Relaxed structures from a DFT study of these cases:
- a 2-atom Rh cluster on β-Si3N4(10-10) with 4.5 NH2 and 4.5 NH per nm²
- a single Rh adatom on β-Si3N4(10-10) with 4.5 NH2 and 4.5 NH per nm²
- a 3-atom Rh cluster on β-Si3N4(10-10) with 4.5 NH2 and 4.5 NH per nm²
- a 4-atom Rh cluster on β-Si3N4(10-10) with 4.5 NH2 and 4.5 NH per nm²
- a 5-atom Rh cluster on β-Si3N4(10-10) with 4.5 NH2 and 4.5 NH per nm²
- a 6-atom Rh cluster on β-Si3N4(10-10) with 4.5 NH2 and 4.5 NH per nm²

They can include metastable forms and reference structures, such as a clean host or a free molecule. Learned potentials proposed many of the starting structures, and made any amorphous part.

A slab (H30N54Rh2Si36, net moment 2 μB), relaxed in r2SCAN+rVV10 with the first 48 atoms held:
122
Lattice="11.5584 0 0 -1.5723 11.451 0 0 0 27.6" pbc="T T F"
H 10.956 0.417 2
H 8.768 2.326 2
H 6.58 4.234 2
H 4.391 6.142 2
H 2.203 8.051 2
H 0.014 9.96 2
H 4.838 0.961 3.159
H 2.649 2.87 3.159
H 0.461 4.778 3.159
H 9.831 6.686 3.159
H 7.642 8.595 3.159
H 5.454 10.504 3.159
Si 10.872 0.317 3.477
Si 8.683 2.225 3.477
Si 6.495 4.134 3.477
Si 4.306 6.042 3.477
Si 2.118 7.951 3.477
Si -0.071 9.859 3.477
N 5.232 0.477 3.956
N 9.247 0.663 3.975
N 3.044 2.386 3.956
N 7.058 2.571 3.975
N 0.855 4.294 3.956
N 4.87 4.48 3.975
N 10.225 6.203 3.956
N 2.681 6.388 3.975
N 8.037 8.111 3.956
N 0.493 8.297 3.975
N 5.848 10.02 3.956
N 9.863 10.205 3.975
N 0.355 1.511 4.179
N 9.725 3.42 4.179
N 7.536 5.328 4.179
N 5.348 7.237 4.179
N 3.159 9.145 4.179
N 0.971 11.054 4.179
Si 1.998 1.186 4.629
Si -0.19 3.095 4.629
Si 9.18 5.004 4.629
Si 6.991 6.912 4.629
Si 4.803 8.82 4.629
Si 2.614 10.729 4.629
Si 6.138 1.516 4.997
Si 3.95 3.425 4.997
Si 1.761 5.333 4.997
Si -0.427 7.242 4.997
Si 8.943 9.15 4.997
Si 6.754 11.059 4.997
N 7.257 0.602 5.934
N 5.055 2.501 5.944
N 10.055 8.223 5.94
N 2.879 4.429 5.964
N 0.696 6.331 5.963
N 7.86 10.136 5.954
N 4.928 8.916 6.349
N 2.714 10.819 6.344
N 2.107 1.271 6.359
N -0.079 3.169 6.363
N 9.305 5.081 6.359
N 7.134 7.003 6.352
Si 3.217 0.341 7.306
Si 1.039 2.249 7.317
Si 10.413 4.157 7.317
Si 8.224 6.052 7.302
Si 6.016 7.96 7.274
Si 3.836 9.899 7.286
Si 7.342 0.708 7.663
Si 5.164 2.602 7.672
Si 2.992 4.543 7.706
Si 0.817 6.442 7.705
Si 10.176 8.346 7.659
Si 7.97 10.26 7.69
N 6.805 2.28 8.122
N 9.609 9.915 8.102
N 8.986 0.384 8.152
N 4.62 4.159 8.181
N 5.108 6.865 8.232
N 0.226 8.007 8.18
N 4.118 1.4 8.313
N 1.936 3.325 8.312
N -0.245 5.231 8.311
N 2.446 6.116 8.257
N 9.11 7.147 8.302
N 2.895 8.848 8.271
N 4.731 10.963 8.259
N 0.135 1.203 8.383
N 9.497 3.124 8.383
N 7.324 5.02 8.361
N 6.986 8.96 8.35
N 0.736 10.761 8.365
H 7.712 8.316 8.721
Si 10.069 1.562 8.848
Si 7.845 3.445 8.834
Si 5.678 5.358 8.823
Si 3.556 7.358 8.835
Si 1.305 9.19 8.826
Si -0.897 11.064 8.84
H 4.497 0.941 9.133
H 2.273 2.896 9.164
H 0.074 4.81 9.174
H 9.435 6.738 9.169
H 5.003 10.566 9.198
Rh 5.837 8.897 10.118
N 7.581 3.229 10.52
N 5.488 5.362 10.539
N 3.852 7.631 10.54
N 1.329 8.982 10.544
N -1.067 10.73 10.514
Rh 6.99 11.024 10.542
N 9.95 1.378 10.593
H 9.553 10.478 10.836
H 7.364 2.299 10.861
H 0.396 8.999 10.94
H 5.718 4.466 10.951
H 6.061 6.077 10.986
H 4.151 6.785 11.019
H 3.024 8.014 10.99
H 1.866 9.7 11.019
H 10.821 1.163 11.058
H 9.477 2.137 11.066
H 7.986 3.821 11.229
H -0.525 11.195 11.227

A slab (H30N54Rh2Si36), relaxed in r2SCAN+rVV10 with the first 48 atoms held:
122
Lattice="11.5584 0 0 -1.5723 11.451 0 0 0 27.6" pbc="T T F"
H 10.956 0.417 2
H 8.768 2.326 2
H 6.58 4.234 2
H 4.391 6.142 2
H 2.203 8.051 2
H 0.014 9.96 2
H 4.838 0.961 3.159
H 2.649 2.87 3.159
H 0.461 4.778 3.159
H 9.831 6.686 3.159
H 7.642 8.595 3.159
H 5.454 10.504 3.159
Si 10.872 0.317 3.477
Si 8.683 2.225 3.477
Si 6.495 4.134 3.477
Si 4.306 6.042 3.477
Si 2.118 7.951 3.477
Si -0.071 9.859 3.477
N 5.232 0.477 3.956
N 9.247 0.663 3.975
N 3.044 2.386 3.956
N 7.058 2.571 3.975
N 0.855 4.294 3.956
N 4.87 4.48 3.975
N 10.225 6.203 3.956
N 2.681 6.388 3.975
N 8.037 8.111 3.956
N 0.493 8.297 3.975
N 5.848 10.02 3.956
N 9.863 10.205 3.975
N 0.355 1.511 4.179
N 9.725 3.42 4.179
N 7.536 5.328 4.179
N 5.348 7.237 4.179
N 3.159 9.145 4.179
N 0.971 11.054 4.179
Si 1.998 1.186 4.629
Si -0.19 3.095 4.629
Si 9.18 5.004 4.629
Si 6.991 6.912 4.629
Si 4.803 8.82 4.629
Si 2.614 10.729 4.629
Si 6.138 1.516 4.997
Si 3.95 3.425 4.997
Si 1.761 5.333 4.997
Si -0.427 7.242 4.997
Si 8.943 9.15 4.997
Si 6.754 11.059 4.997
N 7.254 0.596 5.928
N 5.065 2.503 5.927
N 2.877 4.406 5.948
N 7.864 10.138 5.947
N 0.692 6.324 5.959
N 10.061 8.233 5.958
N 2.11 1.295 6.357
N -0.101 3.185 6.358
N 9.27 5.08 6.358
N 7.097 6.99 6.359
N 4.922 8.921 6.358
N 2.758 10.865 6.363
Si 3.22 0.343 7.316
Si 1.019 2.255 7.302
Si 10.394 4.17 7.316
Si 8.214 6.073 7.317
Si 6.021 7.976 7.305
Si 3.827 9.894 7.315
Si 7.388 0.741 7.637
Si 5.201 2.645 7.635
Si 2.995 4.529 7.673
Si 0.815 6.463 7.697
Si 10.191 8.365 7.695
Si 7.978 10.266 7.672
N 8.998 0.401 8.136
N 6.829 2.307 8.05
N 4.643 4.192 8.133
N 2.446 6.076 8.183
N 0.266 8.035 8.21
N 9.586 9.927 8.175
N 4.129 1.45 8.329
N 1.98 3.284 8.303
N -0.227 5.229 8.287
N 9.123 7.156 8.29
N 2.922 8.793 8.276
N 6.898 9.078 8.304
N 0.67 10.755 8.275
N 4.788 10.957 8.329
N 0.109 1.24 8.363
N 9.495 3.16 8.414
N 7.327 5.052 8.418
N 5.133 6.939 8.366
Si 7.843 3.454 8.844
Si 10.052 1.571 8.863
H 3.46 1.971 8.897
Si 5.673 5.38 8.857
Si 3.495 7.282 8.856
Si 1.365 9.281 8.864
H 5.397 10.374 8.906
Si -0.908 11.115 8.851
H 1.577 3.488 9.208
H 7.18 8.697 9.198
H -0.396 5.2 9.282
H 9.191 6.926 9.27
Rh 3.214 11.408 9.742
N 7.552 3.066 10.485
N -0.87 10.897 10.55
N 10.007 1.284 10.562
N 5.379 5.262 10.553
N 3.293 7.298 10.558
N 1.206 9.09 10.632
H 6.84 2.381 10.71
H 5.479 4.332 10.937
H 1.515 8.145 10.885
H 0.225 9.249 10.885
H 9.096 1.449 10.972
H 3.702 6.503 11.033
H 3.546 8.177 11.018
H 9.835 11.153 11.03
H -0.045 11.271 11.026
H 10.701 1.785 11.103
H 5.881 5.913 11.144
H 7.88 3.582 11.285
Rh 2.332 10.403 11.663

A slab (H30N54Rh2Si36, net moment 2 μB), relaxed in PBEsol with the first 48 atoms held:
122
Lattice="11.5584 0 0 -1.5723 11.451 0 0 0 27.6" pbc="T T F"
H 10.956 0.417 2
H 8.768 2.326 2
H 6.58 4.234 2
H 4.391 6.142 2
H 2.203 8.051 2
H 0.014 9.96 2
H 4.838 0.961 3.159
H 2.649 2.87 3.159
H 0.461 4.778 3.159
H 9.831 6.686 3.159
H 7.642 8.595 3.159
H 5.454 10.504 3.159
Si 10.872 0.317 3.477
Si 8.683 2.225 3.477
Si 6.495 4.134 3.477
Si 4.306 6.042 3.477
Si 2.118 7.951 3.477
Si -0.071 9.859 3.477
N 5.232 0.477 3.956
N 9.247 0.663 3.975
N 3.044 2.386 3.956
N 7.058 2.571 3.975
N 0.855 4.294 3.956
N 4.87 4.48 3.975
N 10.225 6.203 3.956
N 2.681 6.388 3.975
N 8.037 8.111 3.956
N 0.493 8.297 3.975
N 5.848 10.02 3.956
N 9.863 10.205 3.975
N 0.355 1.511 4.179
N 9.725 3.42 4.179
N 7.536 5.328 4.179
N 5.348 7.237 4.179
N 3.159 9.145 4.179
N 0.971 11.054 4.179
Si 1.998 1.186 4.629
Si -0.19 3.095 4.629
Si 9.18 5.004 4.629
Si 6.991 6.912 4.629
Si 4.803 8.82 4.629
Si 2.614 10.729 4.629
Si 6.138 1.516 4.997
Si 3.95 3.425 4.997
Si 1.761 5.333 4.997
Si -0.427 7.242 4.997
Si 8.943 9.15 4.997
Si 6.754 11.059 4.997
N 7.257 0.605 5.94
N 10.058 8.224 5.944
N 5.059 2.506 5.951
N 2.883 4.434 5.973
N 0.699 6.334 5.973
N 7.863 10.137 5.96
N 2.716 10.826 6.348
N 2.105 1.273 6.366
N -0.079 3.167 6.372
N 9.309 5.077 6.367
N 7.138 7.001 6.355
N 4.935 8.925 6.354
Si 3.22 0.347 7.317
Si 1.04 2.253 7.335
Si 10.417 4.156 7.334
Si 8.227 6.052 7.311
Si 6.021 7.966 7.284
Si 3.841 9.906 7.297
Si 7.33 0.711 7.673
Si 5.16 2.603 7.685
Si 2.993 4.548 7.723
Si 0.823 6.442 7.722
Si 10.183 8.348 7.666
Si 7.979 10.259 7.706
N 6.803 2.287 8.142
N 9.624 9.92 8.103
N 8.975 0.383 8.153
N 4.619 4.158 8.208
N 5.115 6.852 8.231
N 0.226 8.003 8.209
N 4.114 1.402 8.35
N 1.943 3.321 8.346
N -0.238 5.224 8.344
N 2.454 6.123 8.288
N 9.115 7.146 8.326
N 2.883 8.849 8.263
N 4.7 10.988 8.292
N 0.138 1.207 8.418
N 9.505 3.122 8.418
N 7.334 5.022 8.386
N 7.029 8.932 8.359
N 0.74 10.767 8.387
H 7.789 8.268 8.688
Si 3.574 7.38 8.843
Si 1.306 9.194 8.848
Si 10.063 1.547 8.875
Si 7.85 3.445 8.863
Si 5.684 5.355 8.852
Si -0.894 11.063 8.872
H 4.613 0.853 9.059
H 2.385 2.813 9.12
H 9.512 6.682 9.147
H 0.15 4.743 9.161
H 5.046 10.525 9.208
Rh 5.778 8.842 9.999
Rh 7.033 10.941 10.43
N -1.079 10.694 10.546
N 9.894 1.303 10.617
N 7.576 3.23 10.558
N 5.496 5.402 10.575
N 3.914 7.704 10.551
N 1.359 8.998 10.578
H 9.502 10.464 10.822
H 7.307 2.299 10.889
H 5.777 4.515 11.005
H 6.075 6.159 10.972
H 4.198 6.843 11.044
H 3.071 8.113 10.986
H 0.41 9.023 10.968
H 1.874 9.765 11.023
H 10.776 1.136 11.107
H 9.368 2.062 11.064
H 7.998 3.812 11.278
H -0.572 11.192 11.276

A slab (H30N54Rh2Si36, net moment 2 μB), relaxed in rev-vdW-DF2 with the first 48 atoms held:
122
Lattice="11.5584 0 0 -1.5723 11.451 0 0 0 27.6" pbc="T T F"
H 10.956 0.417 2
H 8.768 2.326 2
H 6.58 4.234 2
H 4.391 6.142 2
H 2.203 8.051 2
H 0.014 9.96 2
H 4.838 0.961 3.159
H 2.649 2.87 3.159
H 0.461 4.778 3.159
H 9.831 6.686 3.159
H 7.642 8.595 3.159
H 5.454 10.504 3.159
Si 10.872 0.317 3.477
Si 8.683 2.225 3.477
Si 6.495 4.134 3.477
Si 4.306 6.042 3.477
Si 2.118 7.951 3.477
Si -0.071 9.859 3.477
N 5.232 0.477 3.956
N 9.247 0.663 3.975
N 3.044 2.386 3.956
N 7.058 2.571 3.975
N 0.855 4.294 3.956
N 4.87 4.48 3.975
N 10.225 6.203 3.956
N 2.681 6.388 3.975
N 8.037 8.111 3.956
N 0.493 8.297 3.975
N 5.848 10.02 3.956
N 9.863 10.205 3.975
N 0.355 1.511 4.179
N 9.725 3.42 4.179
N 7.536 5.328 4.179
N 5.348 7.237 4.179
N 3.159 9.145 4.179
N 0.971 11.054 4.179
Si 1.998 1.186 4.629
Si -0.19 3.095 4.629
Si 9.18 5.004 4.629
Si 6.991 6.912 4.629
Si 4.803 8.82 4.629
Si 2.614 10.729 4.629
Si 6.138 1.516 4.997
Si 3.95 3.425 4.997
Si 1.761 5.333 4.997
Si -0.427 7.242 4.997
Si 8.943 9.15 4.997
Si 6.754 11.059 4.997
N 7.258 0.604 5.944
N 5.055 2.501 5.955
N 2.881 4.431 5.975
N 0.698 6.332 5.976
N 10.056 8.224 5.95
N 7.861 10.137 5.964
N 2.104 1.27 6.369
N -0.08 3.167 6.374
N 9.305 5.078 6.369
N 7.137 7.003 6.361
N 4.929 8.919 6.358
N 2.713 10.821 6.352
Si 3.222 0.348 7.326
Si 1.044 2.256 7.34
Si 10.419 4.162 7.339
Si 8.231 6.058 7.323
Si 6.025 7.971 7.294
Si 3.843 9.909 7.305
Si 7.352 0.722 7.679
Si 5.174 2.612 7.69
Si 3.003 4.556 7.726
Si 0.83 6.454 7.726
Si 10.189 8.36 7.676
Si 7.981 10.275 7.71
N 6.82 2.299 8.139
N 9.627 9.934 8.116
N 8.997 0.401 8.174
N 4.633 4.172 8.204
N 0.239 8.021 8.207
N 4.123 1.411 8.341
N 1.942 3.337 8.339
N -0.239 5.242 8.339
N 2.462 6.133 8.291
N 5.126 6.876 8.272
N 9.117 7.16 8.33
N 2.905 8.866 8.31
N 4.734 10.979 8.284
N 0.15 1.222 8.44
N 9.514 3.141 8.44
N 7.343 5.038 8.417
N 7.004 8.966 8.381
N 0.75 10.78 8.417
H 7.745 8.31 8.736
Si 10.078 1.57 8.903
Si 7.856 3.456 8.885
Si 5.689 5.366 8.873
Si 3.575 7.38 8.882
Si 1.315 9.204 8.875
Si -0.888 11.075 8.893
H 4.495 0.95 9.174
H 2.278 2.906 9.202
H 0.067 4.824 9.219
H 9.449 6.742 9.202
H 5.007 10.577 9.23
Rh 5.813 8.873 10.119
N 7.568 3.216 10.574
N 5.472 5.356 10.596
N 3.89 7.67 10.601
N 1.334 8.981 10.603
N -1.077 10.709 10.568
Rh 7.005 10.989 10.581
N 9.933 1.356 10.655
H 7.331 2.276 10.903
H 9.52 10.472 10.871
H 5.67 4.44 11.003
H 3.057 8.071 11.049
H 0.387 8.972 10.99
H 10.814 1.175 11.137
H 9.43 2.115 11.119
H 6.07 6.054 11.058
H 4.173 6.809 11.086
H 1.844 9.727 11.088
H 7.957 3.809 11.304
H -0.546 11.184 11.296

A slab (H30N54Rh2Si36), relaxed in PBEsol with the first 48 atoms held:
122
Lattice="11.5584 0 0 -1.5723 11.451 0 0 0 27.6" pbc="T T F"
H 10.956 0.417 2
H 8.768 2.326 2
H 6.58 4.234 2
H 4.391 6.142 2
H 2.203 8.051 2
H 0.014 9.96 2
H 4.838 0.961 3.159
H 2.649 2.87 3.159
H 0.461 4.778 3.159
H 9.831 6.686 3.159
H 7.642 8.595 3.159
H 5.454 10.504 3.159
Si 10.872 0.317 3.477
Si 8.683 2.225 3.477
Si 6.495 4.134 3.477
Si 4.306 6.042 3.477
Si 2.118 7.951 3.477
Si -0.071 9.859 3.477
N 5.232 0.477 3.956
N 9.247 0.663 3.975
N 3.044 2.386 3.956
N 7.058 2.571 3.975
N 0.855 4.294 3.956
N 4.87 4.48 3.975
N 10.225 6.203 3.956
N 2.681 6.388 3.975
N 8.037 8.111 3.956
N 0.493 8.297 3.975
N 5.848 10.02 3.956
N 9.863 10.205 3.975
N 0.355 1.511 4.179
N 9.725 3.42 4.179
N 7.536 5.328 4.179
N 5.348 7.237 4.179
N 3.159 9.145 4.179
N 0.971 11.054 4.179
Si 1.998 1.186 4.629
Si -0.19 3.095 4.629
Si 9.18 5.004 4.629
Si 6.991 6.912 4.629
Si 4.803 8.82 4.629
Si 2.614 10.729 4.629
Si 6.138 1.516 4.997
Si 3.95 3.425 4.997
Si 1.761 5.333 4.997
Si -0.427 7.242 4.997
Si 8.943 9.15 4.997
Si 6.754 11.059 4.997
N 7.258 0.601 5.94
N 5.071 2.508 5.938
N 2.882 4.41 5.953
N 0.696 6.327 5.968
N 10.063 8.235 5.967
N 7.864 10.141 5.955
N 2.124 1.304 6.362
N -0.095 3.193 6.364
N 9.267 5.083 6.363
N 7.094 6.992 6.364
N 4.925 8.934 6.362
N 2.764 10.874 6.358
Si 3.228 0.336 7.333
Si 1.026 2.255 7.309
Si 10.399 4.18 7.324
Si 8.217 6.082 7.327
Si 6.016 7.982 7.311
Si 3.817 9.903 7.331
Si 7.384 0.745 7.655
Si 5.201 2.643 7.651
Si 2.994 4.526 7.683
Si 0.817 6.48 7.714
Si 10.206 8.373 7.71
Si 7.971 10.267 7.685
N 6.826 2.309 8.089
N 8.994 0.403 8.162
N 4.641 4.19 8.155
N 2.444 6.065 8.207
N 0.278 8.05 8.241
N 9.571 9.923 8.2
N 1.991 3.269 8.337
N -0.217 5.227 8.311
N 9.124 7.164 8.307
N 2.923 8.764 8.259
N 6.871 9.092 8.331
N 0.635 10.753 8.257
N 0.105 1.243 8.373
N 4.127 1.448 8.368
N 9.497 3.171 8.431
N 7.333 5.064 8.447
N 5.138 6.938 8.384
N 4.774 10.964 8.37
Si 10.054 1.579 8.886
H 3.413 2.01 8.877
Si 7.849 3.463 8.871
Si 5.674 5.381 8.879
Si 3.496 7.273 8.877
Si 1.403 9.328 8.904
H 5.423 10.347 8.898
Si -0.922 11.115 8.869
H 1.483 3.581 9.166
H 7.192 8.677 9.206
H -0.524 5.306 9.279
H 9.13 6.988 9.31
Rh 3.127 11.319 9.636
N 7.585 3.066 10.529
N 10.026 1.309 10.597
N 5.372 5.272 10.584
N 3.291 7.317 10.585
N -0.876 10.886 10.575
H 6.812 2.433 10.748
N 1.186 9.075 10.673
H 1.507 8.113 10.905
H 0.186 9.255 10.9
H 9.107 1.542 10.992
H 5.405 4.327 10.967
H 3.51 8.234 11.023
H 9.826 11.199 11.046
H -0.022 11.253 11.037
H 10.737 1.838 11.108
H 3.756 6.539 11.064
H 5.923 5.894 11.178
H 7.85 3.656 11.312
Rh 2.315 10.382 11.632

A slab (H30N54Rh2Si36), relaxed in rev-vdW-DF2 with the first 48 atoms held:
122
Lattice="11.5584 0 0 -1.5723 11.451 0 0 0 27.6" pbc="T T F"
H 10.956 0.417 2
H 8.768 2.326 2
H 6.58 4.234 2
H 4.391 6.142 2
H 2.203 8.051 2
H 0.014 9.96 2
H 4.838 0.961 3.159
H 2.649 2.87 3.159
H 0.461 4.778 3.159
H 9.831 6.686 3.159
H 7.642 8.595 3.159
H 5.454 10.504 3.159
Si 10.872 0.317 3.477
Si 8.683 2.225 3.477
Si 6.495 4.134 3.477
Si 4.306 6.042 3.477
Si 2.118 7.951 3.477
Si -0.071 9.859 3.477
N 5.232 0.477 3.956
N 9.247 0.663 3.975
N 3.044 2.386 3.956
N 7.058 2.571 3.975
N 0.855 4.294 3.956
N 4.87 4.48 3.975
N 10.225 6.203 3.956
N 2.681 6.388 3.975
N 8.037 8.111 3.956
N 0.493 8.297 3.975
N 5.848 10.02 3.956
N 9.863 10.205 3.975
N 0.355 1.511 4.179
N 9.725 3.42 4.179
N 7.536 5.328 4.179
N 5.348 7.237 4.179
N 3.159 9.145 4.179
N 0.971 11.054 4.179
Si 1.998 1.186 4.629
Si -0.19 3.095 4.629
Si 9.18 5.004 4.629
Si 6.991 6.912 4.629
Si 4.803 8.82 4.629
Si 2.614 10.729 4.629
Si 6.138 1.516 4.997
Si 3.95 3.425 4.997
Si 1.761 5.333 4.997
Si -0.427 7.242 4.997
Si 8.943 9.15 4.997
Si 6.754 11.059 4.997
N 7.254 0.596 5.94
N 5.065 2.501 5.937
N 2.875 4.404 5.957
N 0.692 6.326 5.971
N 10.062 8.235 5.972
N 7.863 10.138 5.959
N 2.114 1.297 6.366
N -0.102 3.184 6.368
N 9.267 5.077 6.369
N 7.094 6.987 6.371
N 4.924 8.922 6.369
N 2.759 10.865 6.369
Si 3.224 0.343 7.335
Si 1.022 2.256 7.32
Si 10.398 4.176 7.338
Si 8.217 6.077 7.34
Si 6.022 7.977 7.329
Si 3.827 9.897 7.335
Si 7.393 0.751 7.656
Si 5.211 2.649 7.651
Si 3 4.531 7.689
Si 0.822 6.477 7.718
Si 10.205 8.372 7.721
Si 7.982 10.272 7.694
N 6.841 2.322 8.074
N 4.651 4.199 8.144
N 9.003 0.411 8.163
N 2.454 6.079 8.204
N 0.282 8.051 8.246
N 9.589 9.934 8.208
N 1.993 3.275 8.334
N -0.216 5.233 8.316
N 9.129 7.159 8.319
N 2.935 8.791 8.311
N 6.893 9.087 8.337
N 0.664 10.766 8.303
N 0.113 1.253 8.404
N 4.146 1.442 8.368
N 5.144 6.948 8.421
N 4.778 10.972 8.367
N 9.505 3.176 8.464
N 7.336 5.068 8.476
Si 10.055 1.581 8.912
H 3.46 1.977 8.924
Si 7.849 3.464 8.896
Si 5.672 5.38 8.905
Si 3.497 7.28 8.902
Si 1.388 9.311 8.926
H 5.398 10.379 8.94
Si -0.908 11.125 8.896
H 1.58 3.48 9.244
H 7.18 8.702 9.237
H -0.375 5.197 9.322
H 9.206 6.907 9.303
Rh 3.181 11.368 9.744
N 7.548 3.056 10.541
N 10 1.282 10.619
N 5.318 5.217 10.595
N 3.255 7.279 10.61
N -0.877 10.908 10.604
N 1.189 9.09 10.702
H 6.813 2.378 10.756
H 1.49 8.129 10.944
H 0.196 9.262 10.94
H 9.075 1.451 11.018
H 5.367 4.266 10.956
H 3.642 6.458 11.079
H 3.525 8.153 11.092
H 9.814 11.171 11.075
H -0.05 11.294 11.089
H 10.688 1.802 11.168
H 5.799 5.846 11.238
H 7.84 3.602 11.346
Rh 2.333 10.399 11.719

A slab (H30N54Rh3Si36, net moment 3 μB), relaxed in r2SCAN+rVV10 with the first 48 atoms held:
123
Lattice="11.5584 0 0 -1.5723 11.451 0 0 0 27.6" pbc="T T F"
H 10.956 0.417 2
H 8.768 2.326 2
H 6.58 4.234 2
H 4.391 6.142 2
H 2.203 8.051 2
H 0.014 9.96 2
H 4.838 0.961 3.159
H 2.649 2.87 3.159
H 0.461 4.778 3.159
H 9.831 6.686 3.159
H 7.642 8.595 3.159
H 5.454 10.504 3.159
Si 10.872 0.317 3.477
Si 8.683 2.225 3.477
Si 6.495 4.134 3.477
Si 4.306 6.042 3.477
Si 2.118 7.951 3.477
Si -0.071 9.859 3.477
N 5.232 0.477 3.956
N 9.247 0.663 3.975
N 3.044 2.386 3.956
N 7.058 2.571 3.975
N 0.855 4.294 3.956
N 4.87 4.48 3.975
N 10.225 6.203 3.956
N 2.681 6.388 3.975
N 8.037 8.111 3.956
N 0.493 8.297 3.975
N 5.848 10.02 3.956
N 9.863 10.205 3.975
N 0.355 1.511 4.179
N 9.725 3.42 4.179
N 7.536 5.328 4.179
N 5.348 7.237 4.179
N 3.159 9.145 4.179
N 0.971 11.054 4.179
Si 1.998 1.186 4.629
Si -0.19 3.095 4.629
Si 9.18 5.004 4.629
Si 6.991 6.912 4.629
Si 4.803 8.82 4.629
Si 2.614 10.729 4.629
Si 6.138 1.516 4.997
Si 3.95 3.425 4.997
Si 1.761 5.333 4.997
Si -0.427 7.242 4.997
Si 8.943 9.15 4.997
Si 6.754 11.059 4.997
N 7.253 0.587 5.941
N 5.052 2.498 5.93
N 2.866 4.415 5.941
N 0.694 6.337 5.945
N 10.056 8.232 5.943
N 7.868 10.137 5.941
N 2.099 1.254 6.356
N -0.043 3.191 6.35
N 9.31 5.106 6.356
N 7.108 6.988 6.367
N 4.927 8.918 6.38
N 2.737 10.817 6.368
Si 3.232 0.356 7.307
Si 1.049 2.256 7.309
Si 10.434 4.178 7.291
Si 8.216 6.051 7.327
Si 6.038 7.969 7.317
Si 3.857 9.922 7.335
Si 7.392 0.784 7.669
Si 5.224 2.647 7.655
Si 2.99 4.543 7.661
Si 0.814 6.461 7.671
Si 10.174 8.34 7.666
Si 7.994 10.263 7.658
N 6.882 2.377 8.025
N 9.025 0.377 8.144
N 4.621 4.22 8.099
N 9.619 9.913 8.137
N 4.164 1.43 8.247
N 2.445 6.124 8.156
N 0.252 8.034 8.153
N 9.556 3.121 8.301
N 1.942 3.338 8.31
N -0.224 5.249 8.305
N 9.133 7.135 8.316
N 6.937 9.06 8.317
N 0.153 1.22 8.386
N 7.318 5.026 8.394
N 5.157 6.94 8.409
N 2.96 8.868 8.389
N 0.761 10.781 8.393
N 4.812 10.974 8.384
Si 10.061 1.583 8.802
Si 5.701 5.336 8.818
H 5.48 10.324 8.821
Si -0.889 11.093 8.834
Si 3.519 7.286 8.858
Si 1.323 9.201 8.853
Si 7.976 3.493 9.01
H 0.218 4.742 9.063
H 9.528 6.643 9.111
H 7.352 8.578 9.107
H 2.287 2.917 9.164
H 4.181 1.302 9.263
N -1.167 10.907 10.53
Rh 6.026 0.625 10.585
N 9.857 1.555 10.572
N 8.796 4.25 10.632
N 5.543 4.997 10.564
N 3.501 7.024 10.575
N 1.27 8.926 10.559
H 9.809 4.296 10.68
H 9.987 0.617 10.94
Rh 7.915 2.373 10.912
H 4.67 5.439 10.889
H 10.036 10.021 10.854
H 10.563 2.123 11.04
Rh 5.464 2.841 11.002
H 2.58 7.207 10.964
H 0.354 8.871 10.976
H 6.291 5.395 11.124
H 4.144 7.642 11.062
H 1.847 9.545 11.119
H 8.412 4.982 11.215
H -0.518 11.297 11.198
